Relaxed point defects in MgS (F-43m)

Each is one defect in a periodic cell, named by the atoms that it adds and removes. Nearby atoms may have rearranged, and its site needn't be the most stable one. Unless it was free, the lattice is the bulk crystal's, which may come from another functional.

N in place of one S atom (Mg27NS26, atomic moments summing to 0.6 μB), loosely relaxed in r2SCAN:
54
Lattice="-8.4942 0 8.4942 0 8.4942 8.4942 -8.4942 8.4942 0" pbc="T T T"
Mg -8.499 5.664 2.843
Mg -2.828 5.655 2.844
Mg -11.296 8.501 2.821
S -7.07 7.094 4.229
S -9.825 9.94 4.175
S -4.251 4.232 4.254
Mg -8.505 2.829 5.689
Mg -11.328 5.668 5.675
Mg -5.661 5.652 5.679
Mg -14.177 8.501 5.699
Mg -8.483 8.496 5.651
Mg -2.831 8.488 5.674
Mg -11.328 11.317 5.677
Mg -8.502 14.151 5.668
S -7.093 4.23 7.135
S -9.933 7.122 7.083
S -4.254 7.079 7.096
S -7.078 9.913 7.082
S -9.909 12.728 7.093
S -12.834 9.942 7.177
Mg -11.303 2.825 8.501
Mg -14.154 5.667 8.5
Mg -8.515 5.689 8.493
Mg -11.363 8.503 8.53
Mg -5.666 8.497 8.505
Mg -8.489 11.319 8.51
Mg -11.334 14.145 8.505
Mg -16.826 8.615 8.647
Mg -14.378 11.237 8.699
S -9.856 4.22 9.922
S -12.788 7.104 9.944
S -7.08 7.081 9.921
N -15.574 9.817 9.925
S -9.921 9.918 9.925
S -4.242 9.914 9.915
S -12.803 12.715 9.926
S -7.079 12.749 9.917
S -9.87 15.597 9.9
Mg -16.772 11.236 11.149
Mg -14.322 8.613 11.202
Mg -8.494 8.501 11.332
Mg -11.354 11.32 11.343
Mg -5.67 11.321 11.328
Mg -14.142 14.186 11.355
S -9.905 7.083 12.742
S -12.785 9.886 12.717
S -15.564 12.726 12.711
S -7.084 9.917 12.757
S -9.92 12.737 12.752
S -12.725 15.618 12.765
Mg -14.152 11.322 14.153
S -9.869 9.886 15.621
S -12.736 12.735 15.584
S -15.588 15.592 15.614

N in place of one S atom (Mg27NS26, charge +2, atomic moments summing to 0.6 μB), loosely relaxed in r2SCAN:
54
Lattice="-8.4942 0 8.4942 0 8.4942 8.4942 -8.4942 8.4942 0" pbc="T T T"
Mg -11.328 8.506 2.898
Mg -2.959 5.759 3.088
Mg -5.394 8.187 3.1
Mg -8.211 11.129 3.158
S -7.146 7.099 4.228
S -4.238 4.17 4.261
S -9.906 9.916 4.353
Mg -5.67 5.646 5.614
Mg -11.308 5.672 5.682
Mg -14.194 8.531 5.741
Mg -8.506 8.48 5.773
Mg -11.378 11.305 5.825
Mg -5.624 11.35 5.777
Mg -8.482 14.21 5.829
S -7.108 4.234 6.915
S -4.282 7.082 7.014
S -7.064 9.915 7.122
S -9.936 12.761 7.149
S -9.907 7.036 7.181
S -12.877 9.94 7.27
Mg -2.836 11.102 8.308
Mg -8.256 5.741 8.39
Mg -8.593 0.271 8.545
Mg -2.891 5.696 8.514
Mg -11.319 8.528 8.533
Mg -5.628 8.499 8.51
Mg -8.503 11.329 8.528
Mg -5.698 14.142 8.509
Mg -5.947 2.891 8.585
S -9.068 3.355 9.409
N -7.903 2.139 9.525
S -12.676 6.998 9.933
S -7.029 7.08 9.943
S -9.92 9.92 9.941
S -4.188 9.917 9.91
S -7.084 12.748 9.927
S -12.876 12.752 9.903
S -9.937 15.683 9.885
Mg -8.553 14.188 11.24
Mg -8.471 8.509 11.303
Mg -5.67 11.296 11.282
Mg -11.373 11.371 11.256
Mg -14.12 14.205 11.417
S -9.84 7.03 12.727
S -7.05 9.892 12.707
S -12.797 9.951 12.708
S -9.976 12.802 12.656
S -12.737 15.628 12.841
S -15.523 12.795 12.873
Mg -8.534 11.342 13.962
Mg -11.346 8.441 14.072
S -9.917 9.864 15.326
S -12.672 12.758 15.656
S -15.603 15.704 15.749

N in place of one S atom (Mg64NS63, charge -1), relaxed in r2SCAN:
128
Lattice="-11.3255 0 11.3255 0 11.3255 11.3255 -11.3255 11.3255 0" pbc="T T T"
Mg -5.655 2.828 2.829
Mg -8.497 5.67 2.829
Mg -11.319 8.533 2.828
Mg -14.117 11.33 2.828
S -4.244 4.243 4.246
S -7.082 7.081 4.245
S -9.89 9.962 4.197
S -12.688 12.76 4.197
Mg -8.51 8.53 5.628
Mg -11.32 11.329 5.627
Mg -14.119 14.14 5.628
Mg -8.497 2.828 5.671
Mg -11.324 5.666 5.668
Mg -5.664 5.661 5.663
Mg -14.153 8.496 5.66
Mg -16.983 11.326 5.668
S -7.082 4.243 7.082
S -9.896 7.078 7.081
S -4.247 7.08 7.08
S -12.736 9.914 7.075
S -7.082 9.914 7.077
S -9.91 12.741 7.076
S -15.572 12.755 7.08
S -12.737 15.569 7.077
Mg -11.319 2.825 8.536
Mg -8.51 5.624 8.533
Mg -14.152 5.657 8.5
Mg -16.991 8.496 8.498
Mg -11.325 8.488 8.492
Mg -5.665 8.496 8.498
Mg -19.823 11.329 8.534
Mg -14.161 11.325 8.491
Mg -8.497 11.328 8.489
Mg -17.025 14.14 8.532
Mg -11.322 14.154 8.488
Mg -14.155 16.986 8.497
S -12.734 7.071 9.919
S -7.082 7.076 9.915
S -15.577 9.914 9.917
S -9.909 9.91 9.911
S -4.244 9.914 9.915
S -12.741 12.742 9.911
S -7.078 12.741 9.911
S -15.575 15.569 9.914
S -9.91 15.573 9.911
S -12.737 18.407 9.914
S -9.888 4.193 9.965
S -18.455 12.76 9.964
Mg -14.115 2.825 11.335
Mg -11.319 5.62 11.335
Mg -16.982 5.667 11.328
Mg -19.823 8.533 11.332
Mg -14.16 8.488 11.328
Mg -8.497 8.486 11.33
Mg -17.027 11.329 11.332
Mg -11.327 11.323 11.324
Mg -5.655 11.328 11.33
Mg -14.164 14.153 11.33
Mg -8.492 14.159 11.324
Mg -17.025 16.95 11.342
Mg -11.322 16.996 11.33
Mg -14.119 19.857 11.342
Mg -22.402 11.571 11.574
Mg -20.065 13.908 11.574
S -9.909 7.073 12.743
S -12.741 9.91 12.742
S -7.078 9.91 12.742
N -21.233 12.74 12.744
S -15.577 12.741 12.742
S -9.91 12.741 12.742
S -4.242 12.741 12.743
S -18.456 15.519 12.721
S -12.741 15.573 12.741
S -7.078 15.572 12.742
S -15.572 18.404 12.727
S -9.909 18.409 12.742
S -12.687 21.288 12.722
S -12.687 4.193 12.767
S -15.572 7.078 12.758
S -18.456 9.962 12.764
Mg -20.064 11.569 13.915
Mg -22.403 13.909 13.916
Mg -14.119 5.625 14.144
Mg -17.024 8.53 14.144
Mg -11.322 8.486 14.155
Mg -14.164 11.328 14.155
Mg -8.492 11.323 14.16
Mg -17.028 14.15 14.153
Mg -11.327 14.158 14.159
Mg -19.824 16.947 14.153
Mg -14.161 16.992 14.157
Mg -16.983 19.814 14.157
S -18.456 12.72 15.522
S -21.255 15.519 15.523
S -12.737 7.076 15.571
S -15.575 9.914 15.571
S -9.91 9.91 15.573
S -12.741 12.741 15.573
S -7.078 12.741 15.573
S -15.577 15.566 15.567
S -9.909 15.572 15.573
S -18.409 18.398 15.567
S -12.735 18.409 15.567
S -15.567 21.241 15.567
Mg -14.154 8.496 16.988
Mg -17.025 11.342 16.954
Mg -11.322 11.328 16.996
Mg -19.824 14.151 16.952
Mg -14.161 14.156 16.994
Mg -22.634 16.951 16.953
Mg -16.991 16.984 16.985
Mg -19.82 19.814 16.993
S -12.737 9.914 18.408
S -15.571 12.727 18.406
S -9.909 12.741 18.41
S -18.409 15.567 18.4
S -12.734 15.565 18.41
S -21.249 18.404 18.406
S -15.571 18.402 18.405
S -18.409 21.24 18.409
Mg -16.982 14.156 19.818
Mg -19.819 16.992 19.817
Mg -14.118 11.342 19.859
Mg -22.634 19.857 19.858
S -15.565 15.565 21.245
S -18.409 18.409 21.243
S -12.686 12.72 21.291
S -21.253 21.288 21.29

N in place of one S atom (Mg64NS63, charge +1), relaxed in r2SCAN:
128
Lattice="-11.3255 0 11.3255 0 11.3255 11.3255 -11.3255 11.3255 0" pbc="T T T"
Mg -5.607 8.44 2.833
Mg -14.147 11.326 2.873
Mg -11.089 13.922 3.026
Mg -2.997 5.832 3.13
Mg -8.161 10.995 3.154
S -7.047 7.062 4.245
S -4.221 4.161 4.284
S -9.941 9.907 4.264
S -12.722 12.703 4.343
Mg -5.643 5.633 5.682
Mg -8.488 8.463 5.67
Mg -2.8 8.476 5.683
Mg -16.999 11.323 5.716
Mg -11.334 11.29 5.774
Mg -14.139 14.114 5.783
Mg -8.457 14.166 5.775
Mg -11.281 16.972 5.785
S -9.925 7.091 7.043
S -7.035 4.211 7.052
S -4.224 7.057 7.075
S -12.762 9.872 7.139
S -7.073 9.906 7.052
S -9.892 12.725 7.128
S -15.614 12.735 7.174
S -12.737 15.57 7.155
Mg -8.421 5.704 8.388
Mg -2.871 11.252 8.389
Mg -16.987 8.494 8.521
Mg -11.318 8.46 8.528
Mg -5.653 8.484 8.483
Mg -14.171 11.307 8.548
Mg -8.468 11.3 8.525
Mg -5.627 14.149 8.529
Mg -8.474 17.002 8.55
Mg -19.849 11.357 8.567
Mg -17.07 14.14 8.608
Mg -11.31 14.142 8.551
Mg -14.163 16.995 8.563
Mg -11.307 19.902 8.61
S -9.848 4.27 9.671
S -7.072 7.083 9.89
S -9.901 9.888 9.927
S -4.251 9.903 9.89
S -12.739 12.726 9.941
S -7.056 12.733 9.927
S -9.893 15.571 9.942
S -12.717 7.014 9.955
S -15.585 9.896 9.97
S -15.599 15.571 9.955
S -12.738 18.432 9.955
S -18.553 12.794 10.072
Mg -11.151 5.593 11.191
Mg -14.111 8.487 11.331
Mg -8.476 8.477 11.334
Mg -11.308 11.314 11.342
Mg -5.646 11.307 11.334
Mg -17.007 11.372 11.327
Mg -8.482 14.14 11.342
Mg -14.154 14.158 11.341
Mg -5.654 16.942 11.332
Mg -11.326 16.986 11.341
Mg -8.538 19.839 11.328
Mg -11.356 0.401 11.417
Mg -8.896 2.863 11.417
Mg -5.722 5.646 11.352
Mg -2.814 8.553 11.352
S -11.957 3.462 12.294
N -10.656 2.162 12.365
S -15.508 7.015 12.744
S -9.904 7.031 12.731
S -18.354 9.862 12.741
S -7.067 9.899 12.745
S -4.199 12.735 12.731
S -18.535 15.529 12.719
S -15.594 18.426 12.725
S -12.697 21.367 12.719
S -12.729 9.896 12.762
S -15.579 12.745 12.756
S -9.897 12.73 12.757
S -12.742 15.574 12.752
S -7.064 15.561 12.762
S -9.912 18.412 12.755
Mg -11.281 8.486 14.135
Mg -5.653 14.113 14.135
Mg -17.019 14.195 14.097
Mg -14.176 17.008 14.131
Mg -11.362 19.851 14.097
Mg -14.15 11.328 14.156
Mg -8.478 11.31 14.165
Mg -11.321 14.153 14.157
Mg -19.821 16.979 14.198
Mg -8.495 16.982 14.156
Mg -16.989 19.82 14.18
S -15.61 15.59 15.532
S -12.758 18.442 15.532
S -12.652 7.055 15.612
S -15.554 9.88 15.571
S -9.89 9.884 15.572
S -12.741 12.735 15.57
S -7.052 12.723 15.572
S -18.398 12.775 15.591
S -9.903 15.573 15.569
S -18.416 18.414 15.604
S -15.582 21.248 15.604
S -21.195 15.554 15.669
Mg -14.18 14.172 16.934
Mg -11.34 17.012 16.934
Mg -16.956 11.321 16.996
Mg -11.312 11.311 16.969
Mg -8.48 14.145 16.968
Mg -16.984 16.998 16.997
Mg -19.816 19.831 17.042
Mg -14.166 19.815 16.996
S -12.775 15.608 18.328
S -12.703 9.868 18.379
S -9.882 12.715 18.362
S -15.583 12.757 18.369
S -15.574 18.406 18.427
S -18.364 15.594 18.466
S -21.226 18.446 18.501
S -18.422 21.254 18.475
Mg -11.336 14.168 19.683
Mg -14.145 16.978 19.814
S -12.762 12.68 20.996
S -15.506 15.549 21.281
S -18.388 18.418 21.296
S -21.285 21.386 21.398
Mg -14.087 13.981 22.516

As in place of one S atom (AsMg27S26, charge +1), relaxed in r2SCAN:
54
Lattice="-8.4942 0 8.4942 0 8.4942 8.4942 -8.4942 8.4942 0" pbc="T T T"
Mg -11.308 8.433 2.9
Mg -5.905 8.737 2.877
Mg -3.201 6.034 2.972
Mg -8.343 11.18 3.431
S -4.23 4.255 4.147
S -7.161 7.157 4.222
S -9.956 9.78 4.46
Mg -5.661 5.737 5.526
Mg -5.666 0.003 5.662
Mg -2.861 2.859 5.673
Mg -0.029 5.691 5.675
Mg -11.288 5.626 5.771
Mg -8.515 8.379 5.869
Mg -5.548 11.346 5.875
S -7.031 4.311 6.858
S -4.253 7.083 6.998
S -12.75 9.934 7.063
S -9.928 12.758 7.057
S -7.059 9.889 7.151
S -9.902 6.955 7.315
Mg -5.595 3.017 8.331
Mg -0.199 8.417 8.328
Mg -8.289 5.532 8.512
Mg -2.857 5.678 8.457
Mg -5.621 8.448 8.523
Mg -11.349 8.55 8.508
Mg -2.702 11.123 8.51
Mg -8.514 11.341 8.495
Mg -5.722 14.184 8.506
As -15.959 10.284 9.608
S -9.146 3.483 9.763
S -12.973 7.312 9.901
S -9.924 9.933 9.918
S -12.734 12.785 9.889
S -7.102 12.757 9.912
S -9.961 15.559 9.887
S -7.022 7.023 9.955
S -4.192 9.855 9.95
Mg -8.468 8.502 11.265
Mg -5.673 11.301 11.259
Mg -11.341 11.367 11.313
Mg -8.538 14.169 11.308
Mg -14.096 14.136 11.398
S -9.918 7.064 12.646
S -7.05 9.886 12.691
S -12.822 9.993 12.72
S -9.934 12.767 12.741
S -12.701 15.534 12.842
S -15.439 12.789 12.962
Mg -11.403 8.493 14.024
Mg -8.481 11.312 14.061
S -9.974 9.865 15.352
S -15.6 15.588 15.555
S -12.617 12.739 15.81

As in place of one S atom (AsMg27S26, charge +3), relaxed in r2SCAN:
54
Lattice="-8.4942 0 8.4942 0 8.4942 8.4942 -8.4942 8.4942 0" pbc="T T T"
Mg -5.629 5.631 0.07
Mg -0.497 3.173 2.852
Mg -8.423 5.632 2.866
S -7.074 7.238 4.147
S -9.937 9.926 4.142
S -4.271 4.268 4.221
Mg -5.687 5.771 5.53
Mg -2.909 2.776 5.594
Mg -8.507 8.554 5.624
Mg -11.328 5.686 5.661
Mg -5.496 11.173 5.847
Mg -8.589 14.096 5.762
Mg -2.628 8.356 5.862
S -7.228 4.458 6.889
S -9.991 7.215 7.001
S -4.223 6.962 7.128
S -12.857 9.931 7.061
S -7.062 9.855 7.09
S -9.912 12.576 7.075
Mg -5.658 3.175 8.01
Mg -8.652 16.616 8.336
Mg -8.589 5.813 8.398
Mg -11.228 14.092 8.401
Mg -5.656 8.438 8.504
Mg -11.368 8.557 8.482
Mg -2.874 11.308 8.465
Mg -8.433 11.238 8.555
S -10.094 4.452 9.759
S -7.09 7.02 9.894
S -12.84 7.234 9.914
S -9.896 9.853 9.925
S -4.261 9.893 9.874
S -7.071 12.726 9.917
S -9.963 15.444 9.945
S -12.946 12.362 10.097
As -14.771 11.029 10.697
Mg -5.668 5.748 11.317
Mg -11.455 5.768 11.298
Mg -8.479 8.437 11.328
Mg -2.89 8.477 11.278
Mg -5.672 11.296 11.316
Mg -11.134 11.173 11.493
Mg -13.845 8.571 11.634
S -15.387 12.355 12.52
S -7.112 9.893 12.726
S -12.765 15.561 12.721
S -9.857 6.961 12.76
S -9.899 12.786 12.752
S -12.425 9.86 13.055
Mg -5.711 8.48 14.102
Mg -8.518 11.31 14.113
S -15.539 15.444 15.521
S -12.732 12.785 15.581
S -9.747 9.898 15.731

As in place of one S atom (AsMg64S63, charge -1), relaxed in r2SCAN:
128
Lattice="-11.3255 0 11.3255 0 11.3255 11.3255 -11.3255 11.3255 0" pbc="T T T"
Mg -5.658 2.829 2.831
Mg -0.019 2.85 2.845
Mg -8.496 5.668 2.83
Mg -2.849 5.681 2.838
Mg -11.323 8.516 2.828
Mg -5.656 8.489 2.832
Mg -14.134 11.329 2.83
Mg -8.491 11.323 2.836
S -4.258 4.255 4.253
S -7.076 7.075 4.25
S -9.906 9.874 4.284
S -12.785 12.752 4.29
Mg -11.324 11.331 5.64
Mg -8.495 2.829 5.669
Mg -2.846 2.839 5.676
Mg -11.33 5.663 5.666
Mg -5.665 5.667 5.663
Mg -0.007 5.679 5.677
Mg -14.155 8.494 5.662
Mg -8.494 8.488 5.671
Mg -16.986 11.32 5.666
Mg -5.655 11.327 5.671
S -7.074 4.253 7.07
S -9.915 7.082 7.076
S -4.248 7.082 7.078
S -12.741 9.911 7.078
S -7.076 9.909 7.084
S -15.573 12.738 7.079
S -9.911 12.742 7.078
S -12.747 15.579 7.088
Mg -11.319 2.826 8.519
Mg -5.65 2.837 8.482
Mg -14.154 5.66 8.497
Mg -8.49 5.678 8.48
Mg -2.832 5.666 8.495
Mg -16.988 8.493 8.496
Mg -11.331 8.492 8.493
Mg -5.664 8.498 8.494
Mg -0.003 8.485 8.484
Mg -19.821 11.329 8.517
Mg -14.159 11.321 8.492
Mg -8.497 11.328 8.489
Mg -2.844 11.324 8.482
Mg -11.324 14.155 8.489
S -9.902 4.292 9.867
S -12.74 7.078 9.911
S -7.074 7.089 9.905
S -15.572 9.91 9.91
S -9.909 9.91 9.91
S -4.255 9.908 9.906
S -12.741 12.741 9.909
S -7.078 12.741 9.91
S -18.362 12.75 9.868
S -15.564 15.579 9.905
S -9.91 15.573 9.91
S -12.745 18.398 9.906
Mg -14.136 2.828 11.332
Mg -8.48 2.848 11.311
Mg -11.321 5.64 11.331
Mg -16.987 5.665 11.321
Mg -5.649 5.677 11.321
Mg -19.824 8.516 11.328
Mg -14.158 8.492 11.321
Mg -8.496 8.489 11.329
Mg -2.843 8.484 11.323
Mg -17.01 11.33 11.328
Mg -11.327 11.324 11.324
Mg -5.658 11.328 11.329
Mg -0.012 11.317 11.316
Mg -14.161 14.155 11.327
Mg -8.493 14.158 11.325
Mg -11.324 16.993 11.327
S -12.788 4.294 12.75
S -15.577 7.083 12.737
S -9.909 7.079 12.743
S -18.369 9.875 12.745
S -12.741 9.91 12.742
S -7.078 9.909 12.743
S -15.572 12.742 12.74
S -9.909 12.741 12.742
S -4.248 12.741 12.744
As -21.242 12.756 12.738
S -18.361 15.617 12.733
S -12.741 15.573 12.741
S -7.078 15.573 12.742
S -15.571 18.406 12.746
S -9.91 18.404 12.741
S -12.782 21.196 12.735
Mg -11.323 8.489 14.156
Mg -14.161 11.328 14.155
Mg -8.492 11.324 14.159
Mg -17.01 14.154 14.152
Mg -11.326 14.158 14.159
Mg -19.824 16.964 14.153
Mg -14.158 16.99 14.161
Mg -16.986 19.817 14.163
S -12.748 7.091 15.578
S -15.568 9.909 15.576
S -9.909 9.909 15.574
S -18.367 12.738 15.609
S -12.74 12.741 15.573
S -7.077 12.741 15.574
S -21.246 15.618 15.616
S -15.571 15.571 15.572
S -9.909 15.572 15.574
S -18.404 18.403 15.573
S -12.74 18.403 15.572
S -15.572 21.235 15.573
Mg -14.159 8.499 16.988
Mg -11.322 11.327 16.994
Mg -19.827 14.155 16.964
Mg -14.158 14.161 16.991
Mg -16.989 16.985 16.987
Mg -19.814 19.817 16.991
S -12.746 9.908 18.397
S -15.575 12.747 18.403
S -9.908 12.741 18.405
S -18.406 15.572 18.404
S -12.739 15.571 18.405
S -21.232 18.406 18.405
S -15.572 18.402 18.404
S -18.403 21.235 18.405
Mg -16.987 14.162 19.818
Mg -19.816 16.99 19.818
S -12.784 12.737 21.195
S -15.573 15.572 21.237
S -18.405 18.404 21.236
S -21.242 21.198 21.197

As in place of one S atom (AsMg64S63, atomic moments summing to 0.5 μB), relaxed in r2SCAN:
128
Lattice="-11.3255 0 11.3255 0 11.3255 11.3255 -11.3255 11.3255 0" pbc="T T T"
Mg -8.496 8.496 0.002
Mg -2.813 0.013 2.812
Mg -8.494 5.667 2.832
Mg -2.844 5.676 2.834
Mg -11.325 8.496 2.831
Mg -5.633 8.46 2.841
Mg -8.395 11.212 2.942
S -4.241 4.242 4.244
S -12.687 12.773 4.194
S -7.069 7.068 4.258
S -9.906 9.853 4.301
Mg -11.307 11.337 5.648
Mg -14.139 14.15 5.646
Mg -5.663 0.013 5.662
Mg -5.657 5.647 5.669
Mg -11.332 5.666 5.663
Mg -0.002 5.677 5.677
Mg -14.153 8.504 5.659
Mg -8.485 8.458 5.696
Mg -2.83 8.483 5.661
Mg -5.633 11.309 5.694
S -7.082 4.242 7.085
S -9.925 7.073 7.091
S -4.247 7.072 7.079
S -12.746 9.941 7.064
S -7.073 9.899 7.084
S -15.574 12.757 7.08
S -9.902 12.751 7.074
S -12.738 15.568 7.073
Mg -8.513 0.013 8.512
Mg -14.16 5.676 8.492
Mg -8.492 5.677 8.481
Mg -16.993 8.505 8.5
Mg -11.333 8.519 8.479
Mg -5.665 8.483 8.497
Mg -0.01 8.458 8.462
Mg -14.158 11.338 8.497
Mg -8.491 11.327 8.489
Mg -2.861 11.309 8.465
Mg -17.008 14.15 8.514
Mg -11.319 14.16 8.495
Mg -14.163 16.973 8.49
S -9.944 4.304 9.878
S -12.758 7.119 9.897
S -7.082 7.076 9.914
S -15.591 9.942 9.909
S -9.91 9.917 9.907
S -4.252 9.899 9.905
S -7.076 12.742 9.908
S -12.739 12.752 9.913
S -15.579 15.567 9.914
S -9.908 15.579 9.911
S -12.752 18.394 9.9
S -18.461 12.774 9.965
Mg -0.101 11.212 11.218
Mg -8.512 2.995 11.334
Mg -16.988 5.665 11.321
Mg -11.345 5.712 11.308
Mg -5.651 5.676 11.325
Mg -14.175 8.52 11.321
Mg -8.493 8.504 11.325
Mg -2.862 8.46 11.317
Mg -17.008 11.339 11.347
Mg -11.326 11.33 11.326
Mg -5.657 11.328 11.323
Mg -14.158 14.16 11.334
Mg -8.492 14.159 11.324
Mg -11.326 16.992 11.325
S -12.768 4.299 12.713
S -15.562 7.074 12.728
S -9.91 7.091 12.742
S -18.357 9.858 12.75
S -12.745 9.917 12.743
S -7.074 9.917 12.741
As -21.236 12.578 12.741
S -9.91 12.747 12.742
S -4.241 12.751 12.733
S -12.741 15.578 12.744
S -7.079 15.578 12.74
S -9.91 18.405 12.742
S -12.79 21.183 12.734
S -15.579 12.751 12.751
S -18.378 15.625 12.772
S -15.584 18.399 12.756
Mg -11.309 2.994 14.152
Mg -8.475 5.712 14.176
Mg -11.326 8.504 14.159
Mg -5.645 8.52 14.164
Mg -14.163 11.328 14.161
Mg -8.494 11.33 14.158
Mg -16.992 14.158 14.176
Mg -11.328 14.159 14.16
Mg -5.662 14.16 14.15
Mg -14.158 16.991 14.163
S -12.738 7.076 15.57
S -15.568 9.899 15.579
S -9.91 9.917 15.578
S -18.355 12.727 15.624
S -12.744 12.742 15.576
S -7.081 12.752 15.571
S -21.202 15.629 15.606
S -15.573 15.582 15.58
S -9.913 15.579 15.573
S -18.388 18.444 15.589
S -12.744 18.406 15.574
S -15.555 21.267 15.577
Mg -8.487 8.52 17.006
Mg -11.329 11.328 16.995
Mg -19.8 14.158 16.989
Mg -14.158 14.162 16.989
Mg -8.502 14.16 16.989
Mg -16.985 17.002 16.993
S -12.747 9.899 18.399
S -15.573 12.753 18.405
S -9.918 12.751 18.41
S -18.396 15.582 18.407
S -12.75 15.582 18.402
S -21.22 18.399 18.393
S -15.573 18.423 18.406
S -18.4 21.267 18.421
Mg -16.987 14.162 19.821
Mg -11.346 14.158 19.821
Mg -19.814 16.992 19.821
S -12.792 12.727 21.185
S -15.573 15.582 21.23
S -18.403 18.406 21.236
S -21.24 21.18 21.183
Mg -14.154 14.157 22.634

As in place of one S atom (AsMg64S63, charge +2, atomic moments summing to 0.5 μB), relaxed in r2SCAN:
128
Lattice="-11.3255 0 11.3255 0 11.3255 11.3255 -11.3255 11.3255 0" pbc="T T T"
Mg -8.478 5.668 2.824
Mg -11.274 8.506 2.826
Mg -0.193 3.108 2.954
S -4.237 4.253 4.232
S -7.065 7.093 4.24
S -9.883 9.971 4.212
S -12.714 12.755 4.195
Mg -2.828 2.832 5.64
Mg -5.645 5.674 5.647
Mg -8.477 8.529 5.629
Mg -2.807 8.468 5.679
Mg -11.309 11.349 5.658
Mg -11.368 17.017 5.741
Mg -5.542 11.24 5.805
Mg -8.467 14.134 5.785
S -9.949 7.156 6.987
S -12.748 9.938 7.03
S -15.551 12.714 7.015
S -7.08 4.255 7.051
S -4.235 7.063 7.108
S -7.075 9.879 7.116
S -9.919 12.722 7.116
S -12.751 15.544 7.095
Mg -8.512 5.762 8.325
Mg -5.62 2.816 8.378
Mg -11.346 8.531 8.455
Mg -5.647 8.496 8.501
Mg -14.147 11.328 8.471
Mg -8.49 11.313 8.519
Mg -2.834 11.317 8.485
Mg -11.32 14.151 8.522
Mg -5.657 14.164 8.509
Mg -14.125 16.975 8.497
Mg -8.477 16.995 8.524
Mg -11.304 19.777 8.474
S -10.022 4.407 9.697
S -18.37 12.711 9.794
S -12.77 7.124 9.859
S -7.116 7.058 9.893
S -15.583 9.935 9.877
S -9.918 9.891 9.905
S -4.222 9.896 9.934
S -12.748 12.729 9.907
S -7.071 12.741 9.908
S -15.569 15.516 9.895
S -9.904 15.579 9.914
S -12.738 18.41 9.932
Mg -8.437 3.049 10.744
Mg -0.278 11.062 10.991
Mg -5.422 5.88 11.065
Mg -11.376 5.73 11.274
Mg -19.789 8.49 11.347
Mg -14.17 8.524 11.292
Mg -8.515 8.503 11.331
Mg -16.972 11.329 11.308
Mg -11.322 11.319 11.317
Mg -5.67 11.328 11.322
Mg -14.123 14.128 11.348
Mg -8.488 14.157 11.326
Mg -2.885 14.187 11.305
Mg -11.305 16.983 11.336
Mg -14.151 19.809 11.363
S -12.802 4.322 12.68
S -9.909 7.037 12.725
S -15.581 7.109 12.708
S -18.371 9.927 12.742
S -12.732 9.892 12.725
S -7.086 9.903 12.724
S -15.566 12.719 12.743
S -9.91 12.738 12.726
S -4.255 12.757 12.721
S -12.732 15.569 12.735
S -7.072 15.588 12.726
S -9.893 18.418 12.736
S -15.584 18.384 12.761
S -12.723 21.263 12.754
S -18.862 15.004 12.985
As -20.522 13.403 13.116
Mg -14.207 5.716 14.144
Mg -11.328 8.483 14.142
Mg -8.503 11.326 14.139
Mg -2.863 11.36 14.141
Mg -11.314 14.147 14.148
Mg -5.672 14.172 14.143
Mg -8.626 5.655 14.237
Mg -16.96 8.489 14.158
Mg -5.698 8.503 14.151
Mg -14.13 11.291 14.156
Mg -14.124 16.966 14.161
Mg -16.916 13.985 14.297
Mg -19.531 11.273 14.381
S -9.905 9.887 15.55
S -7.084 12.746 15.545
S -15.589 15.579 15.54
S -9.914 15.59 15.55
S -18.412 18.344 15.516
S -12.746 18.446 15.521
S -15.577 21.235 15.524
S -12.73 7.058 15.57
S -15.54 9.885 15.591
S -12.741 12.734 15.56
S -21.254 15.56 15.706
S -18.265 12.71 15.834
Mg -8.487 8.465 16.945
Mg -5.67 11.318 16.935
Mg -8.5 14.166 16.942
Mg -11.34 17.021 16.926
Mg -11.327 11.303 16.957
Mg -14.161 14.155 16.957
Mg -16.986 16.984 16.989
Mg -14.16 19.84 16.955
S -12.782 15.624 18.327
S -18.397 21.212 18.342
S -12.721 9.9 18.426
S -9.92 12.748 18.363
S -15.519 12.767 18.448
S -18.383 15.6 18.435
S -21.206 18.397 18.404
S -15.581 18.431 18.359
Mg -8.491 11.305 19.707
Mg -11.381 14.187 19.679
Mg -14.177 17.023 19.779
Mg -16.983 19.831 19.793
S -12.742 12.807 21.201
S -15.573 15.608 21.21
S -18.395 18.439 21.229
S -21.187 21.233 21.206
Mg -16.993 17.005 22.634

Ag in place of one Mg atom (AgMg26S27, charge -1), relaxed in r2SCAN:
54
Lattice="-8.4942 0 8.4942 0 8.4942 8.4942 -8.4942 8.4942 0" pbc="T T T"
Mg -2.829 5.659 2.831
S -4.248 4.247 4.248
S -7.072 7.073 4.253
S -9.913 9.913 4.252
Mg -5.664 5.66 5.667
Mg -8.492 8.491 5.653
Mg -11.325 11.322 5.663
S -7.075 4.248 7.076
S -9.909 7.081 7.081
S -4.251 7.074 7.075
S -12.738 9.914 7.074
S -7.08 9.909 7.08
S -9.914 12.735 7.075
Ag -8.496 0.058 8.491
Mg -8.493 5.652 8.493
Mg -11.336 8.493 8.495
Mg -5.653 8.492 8.494
Mg -14.162 11.316 8.511
Mg -8.493 11.334 8.495
Mg -11.31 14.168 8.509
S -9.911 4.251 9.913
S -12.735 7.073 9.915
S -7.081 7.081 9.908
S -9.908 9.909 9.908
S -4.25 9.912 9.914
S -12.738 12.747 9.908
S -7.073 12.735 9.916
S -15.497 9.982 9.987
S -9.964 15.512 9.968
Mg -14.162 8.504 11.32
Mg -8.494 8.494 11.336
Mg -16.973 11.317 11.321
Mg -11.33 11.329 11.33
Mg -5.661 11.32 11.326
Mg -14.152 14.152 11.33
Mg -8.506 14.167 11.314
Mg -11.31 16.969 11.313
S -9.914 7.074 12.736
S -12.741 9.912 12.742
S -7.073 9.913 12.738
S -15.574 12.747 12.745
S -9.909 12.746 12.738
S -12.74 15.577 12.741
Mg -11.319 8.505 14.163
Mg -14.152 11.331 14.153
Mg -8.509 11.317 14.162
Mg -16.974 14.168 14.172
Mg -11.33 14.152 14.152
Mg -14.169 16.969 14.17
S -9.987 9.984 15.496
S -15.515 15.513 15.517
S -12.743 12.747 15.574
Mg -11.32 11.317 16.974
Mg -14.169 14.167 16.976
